Relaxed structures: Fm-3m CaF2(110) on R-3m RbDyO2(10-14)

4 cells of CaF2(110) on 3 of RbDyO2(10-14), with [1-10] along [20-2-1]; the film is strained by −0.8% and −4.2% in the plane and +2.1% along its normal. The learned potential PET-MAD placed the film on the substrate, for up to three pairs of terminations. DFT then relaxed up to 6 Å on each side of the interface, with the rest of the substrate held and the rest of the film rigid, and the same atoms of each slab alone.

The interface (40 Ca, 24 Dy, 80 F, 48 O and 24 Rb atoms), relaxed in r2SCAN+rVV10:
216
Lattice="0 7.6131 0 -10.3993 0 0 0 0 51.84" pbc="T T F"
Rb -8.658 4.134 6.704
Rb -5.191 4.134 6.704
Rb -1.725 4.134 6.704
O -6.937 6.509 6.992
O -3.47 6.509 6.992
O -0.004 6.509 6.992
Dy -8.668 0.283 7.252
Dy -5.202 0.283 7.252
Dy -1.736 0.283 7.252
O -6.935 1.851 7.36
O -3.469 1.851 7.36
O -0.003 1.851 7.36
O -8.668 0.466 9.428
O -5.201 0.466 9.428
O -1.735 0.466 9.428
Dy -6.934 2.004 9.636
Dy -3.468 2.004 9.636
Dy -0.001 2.004 9.636
Rb -10.396 5.701 9.641
Rb -6.93 5.701 9.641
Rb -3.464 5.701 9.641
O -8.668 3.46 9.921
O -5.201 3.46 9.921
O -1.735 3.46 9.921
O -6.933 2.028 11.974
O -3.466 2.028 11.974
O 0 2.028 11.974
Dy -8.666 3.528 12.223
Dy -5.2 3.528 12.223
Dy -1.733 3.528 12.223
Rb -8.666 7.334 12.223
Rb -5.2 7.334 12.223
Rb -1.733 7.334 12.223
O -6.933 5.027 12.473
O -3.466 5.027 12.473
O 0 5.027 12.473
O -8.666 3.607 14.527
O -5.2 3.607 14.527
O -1.733 3.607 14.527
Rb -6.933 1.3 14.777
Rb -3.466 1.3 14.777
Rb 0 1.3 14.777
Dy -6.933 5.106 14.777
Dy -3.466 5.106 14.777
Dy 0 5.106 14.777
O -8.666 6.606 15.027
O -5.2 6.606 15.027
O -1.733 6.606 15.027
O -6.933 5.185 17.081
O -3.466 5.185 17.081
O 0 5.185 17.081
Rb -8.666 2.878 17.331
Rb -5.2 2.878 17.331
Rb -1.733 2.878 17.331
Dy -8.666 6.685 17.331
Dy -5.2 6.685 17.331
Dy -1.733 6.685 17.331
O -6.933 0.571 17.58
O -3.466 0.571 17.58
O 0 0.571 17.58
O -8.666 6.763 19.635
O -5.2 6.763 19.635
O -1.733 6.763 19.635
Dy -6.933 0.65 19.884
Dy -3.466 0.65 19.884
Dy 0 0.65 19.884
Rb -6.933 4.456 19.884
Rb -3.466 4.456 19.884
Rb 0 4.456 19.884
O -8.666 2.149 20.134
O -5.2 2.149 20.134
O -1.733 2.149 20.134
O -10.393 0.721 22.173
O -6.934 0.716 22.199
O -3.474 0.722 22.173
Rb -1.737 6.019 22.313
Dy -1.734 2.205 22.394
Dy -8.651 2.186 22.498
Dy -5.216 2.185 22.5
Rb -8.631 6.017 22.512
Rb -5.231 6.018 22.515
O -10.356 3.695 22.64
O -3.511 3.693 22.643
O -6.933 3.661 22.918
O -1.733 2.308 24.632
O -8.738 2.26 24.912
O -5.131 2.258 24.918
Dy -3.395 3.841 24.86
Dy -0.072 3.841 24.857
O -1.734 5.273 24.887
Rb -3.353 7.605 24.898
Rb -0.1 7.603 24.892
Dy -6.936 3.778 25.211
Rb -6.937 7.577 25.169
O -8.727 5.249 25.285
O -5.143 5.25 25.284
F -3.138 3.68 27.228
F -0.351 3.68 27.225
Ca -9.442 1.812 27.521
Ca -4.451 1.812 27.518
F -8.16 3.653 27.493
F -5.734 3.655 27.488
Ca -9.407 5.618 27.482
Ca -4.484 5.619 27.483
F -3.124 7.539 27.491
F -0.372 7.539 27.486
F -8.225 7.553 27.5
F -5.668 7.552 27.505
Ca -1.747 3.713 29.268
F -3.066 5.564 29.349
F -0.427 5.564 29.347
Ca -1.747 7.506 29.306
F -3.064 1.852 29.359
F -0.43 1.851 29.359
F -8.238 5.603 29.438
F -5.655 5.601 29.438
Ca -6.947 7.514 29.436
F -8.25 1.802 29.46
F -5.645 1.804 29.458
Ca -6.947 3.698 29.458
F -3.02 3.706 31.324
F -0.475 3.706 31.323
F -3.025 7.51 31.312
F -0.47 7.51 31.312
Ca -9.573 1.804 31.36
Ca -4.322 1.804 31.359
F -8.252 3.705 31.374
F -5.643 3.705 31.375
Ca -9.571 5.604 31.35
Ca -4.324 5.604 31.35
F -8.251 7.507 31.367
F -5.644 7.508 31.367
F -8.259 1.799 33.3
F -5.637 1.8 33.3
F -3.059 1.799 33.3
F -0.438 1.8 33.3
Ca -6.948 3.703 33.3
Ca -1.748 3.703 33.3
F -8.259 5.605 33.3
F -5.637 5.606 33.3
F -3.059 5.605 33.3
F -0.438 5.606 33.3
Ca -6.948 7.509 33.3
Ca -1.748 7.509 33.3
Ca -9.548 1.799 35.258
Ca -4.348 1.799 35.258
F -8.237 3.703 35.258
F -5.659 3.702 35.258
F -3.038 3.703 35.258
F -0.46 3.702 35.258
Ca -9.548 5.606 35.258
Ca -4.348 5.606 35.258
F -8.237 7.509 35.258
F -5.659 7.508 35.258
F -3.038 7.509 35.258
F -0.46 7.508 35.258
F -8.259 1.799 37.216
F -5.637 1.8 37.216
F -3.059 1.799 37.216
F -0.438 1.8 37.216
Ca -6.948 3.703 37.217
Ca -1.748 3.703 37.217
F -8.259 5.605 37.216
F -5.637 5.606 37.216
F -3.059 5.605 37.216
F -0.438 5.606 37.216
Ca -6.948 7.509 37.217
Ca -1.748 7.509 37.217
Ca -9.548 1.799 39.175
Ca -4.348 1.799 39.175
F -8.237 3.703 39.174
F -5.659 3.702 39.175
F -3.038 3.703 39.174
F -0.46 3.702 39.175
Ca -9.548 5.606 39.175
Ca -4.348 5.606 39.175
F -8.237 7.509 39.174
F -5.659 7.508 39.175
F -3.038 7.509 39.174
F -0.46 7.508 39.175
F -8.26 1.798 41.142
F -5.633 1.798 41.141
F -3.061 1.798 41.142
F -0.433 1.798 41.141
Ca -6.948 3.702 41.114
Ca -1.748 3.702 41.114
F -8.26 5.604 41.142
F -5.633 5.604 41.141
F -3.061 5.604 41.142
F -0.433 5.604 41.141
Ca -6.948 7.508 41.114
Ca -1.748 7.508 41.114
F -8.242 3.7 43.071
F -5.655 3.7 43.069
F -3.043 3.7 43.071
F -0.455 3.7 43.069
F -8.242 7.506 43.071
F -5.655 7.506 43.069
F -3.043 7.506 43.071
F -0.455 7.506 43.069
Ca -9.548 1.796 43.158
Ca -4.349 1.796 43.158
Ca -9.548 5.603 43.158
Ca -4.348 5.603 43.158
Ca -6.948 3.698 44.897
Ca -1.748 3.698 44.897
Ca -6.948 7.505 44.897
Ca -1.748 7.505 44.897
F -8.213 1.795 45.071
F -5.681 1.796 45.068
F -3.013 1.795 45.071
F -0.481 1.796 45.068
F -8.213 5.601 45.071
F -5.681 5.602 45.068
F -3.013 5.601 45.071
F -0.481 5.602 45.068

The strained slab of Fm-3m CaF2(110) alone (40 Ca and 80 F atoms), relaxed in r2SCAN+rVV10:
120
Lattice="0 7.6131 0 -10.3993 0 0 0 0 30.72" pbc="T T F"
F -8.282 3.691 6.552
F -5.619 3.691 6.553
F -3.082 3.69 6.552
F -0.419 3.691 6.552
F -8.282 7.497 6.553
F -5.619 7.497 6.552
F -3.082 7.497 6.552
F -0.419 7.497 6.553
Ca -9.55 1.787 6.705
Ca -4.351 1.787 6.705
Ca -9.55 5.593 6.705
Ca -4.351 5.594 6.705
F -8.257 1.788 8.538
F -5.644 1.787 8.538
F -3.057 1.788 8.538
F -0.445 1.788 8.538
Ca -6.95 3.691 8.454
Ca -1.751 3.691 8.453
F -8.257 5.594 8.538
F -5.644 5.594 8.538
F -3.057 5.594 8.538
F -0.445 5.594 8.538
Ca -6.951 7.497 8.454
Ca -1.751 7.497 8.453
Ca -9.551 1.788 10.491
Ca -4.351 1.788 10.491
F -8.239 3.692 10.463
F -5.663 3.692 10.463
F -3.039 3.692 10.463
F -0.464 3.692 10.463
Ca -9.551 5.595 10.491
Ca -4.351 5.595 10.491
F -8.239 7.498 10.463
F -5.663 7.498 10.464
F -3.039 7.498 10.463
F -0.464 7.498 10.463
F -8.263 1.789 12.423
F -5.641 1.789 12.423
F -3.063 1.789 12.423
F -0.441 1.789 12.423
Ca -6.952 3.693 12.424
Ca -1.752 3.693 12.424
F -8.263 5.595 12.423
F -5.641 5.596 12.423
F -3.063 5.595 12.423
F -0.441 5.596 12.423
Ca -6.952 7.499 12.424
Ca -1.752 7.499 12.424
Ca -9.552 1.789 14.382
Ca -4.352 1.789 14.382
F -8.241 3.693 14.381
F -5.663 3.692 14.382
F -3.041 3.693 14.381
F -0.463 3.692 14.382
Ca -9.552 5.596 14.382
Ca -4.352 5.596 14.382
F -8.241 7.499 14.381
F -5.663 7.498 14.382
F -3.041 7.499 14.381
F -0.463 7.498 14.382
F -8.263 1.789 16.34
F -5.641 1.789 16.34
F -3.063 1.789 16.34
F -0.441 1.789 16.34
Ca -6.952 3.693 16.34
Ca -1.752 3.693 16.34
F -8.263 5.595 16.34
F -5.641 5.596 16.34
F -3.063 5.595 16.34
F -0.441 5.596 16.34
Ca -6.952 7.499 16.34
Ca -1.752 7.499 16.34
Ca -9.552 1.789 18.298
Ca -4.352 1.789 18.298
F -8.241 3.693 18.298
F -5.663 3.692 18.298
F -3.041 3.693 18.298
F -0.463 3.692 18.298
Ca -9.552 5.596 18.298
Ca -4.352 5.596 18.298
F -8.241 7.499 18.298
F -5.663 7.498 18.298
F -3.041 7.499 18.298
F -0.463 7.498 18.298
Ca -6.951 3.692 20.238
Ca -1.752 3.692 20.238
Ca -6.951 7.498 20.238
Ca -1.752 7.498 20.238
F -8.264 1.788 20.265
F -5.637 1.788 20.265
F -3.064 1.788 20.265
F -0.437 1.788 20.265
F -8.264 5.594 20.265
F -5.637 5.594 20.265
F -3.064 5.594 20.265
F -0.437 5.594 20.265
F -8.246 3.69 22.195
F -5.659 3.689 22.193
F -3.046 3.69 22.195
F -0.459 3.689 22.193
F -8.246 7.496 22.195
F -5.659 7.496 22.193
F -3.046 7.496 22.195
F -0.459 7.496 22.193
Ca -9.552 1.786 22.282
Ca -4.352 1.786 22.282
Ca -9.552 5.593 22.282
Ca -4.352 5.593 22.282
Ca -6.951 3.688 24.021
Ca -1.752 3.688 24.021
Ca -6.951 7.495 24.021
Ca -1.752 7.495 24.021
F -8.216 1.785 24.194
F -5.684 1.786 24.191
F -3.017 1.785 24.194
F -0.485 1.786 24.191
F -8.216 5.591 24.194
F -5.684 5.592 24.191
F -3.017 5.591 24.194
F -0.485 5.592 24.191
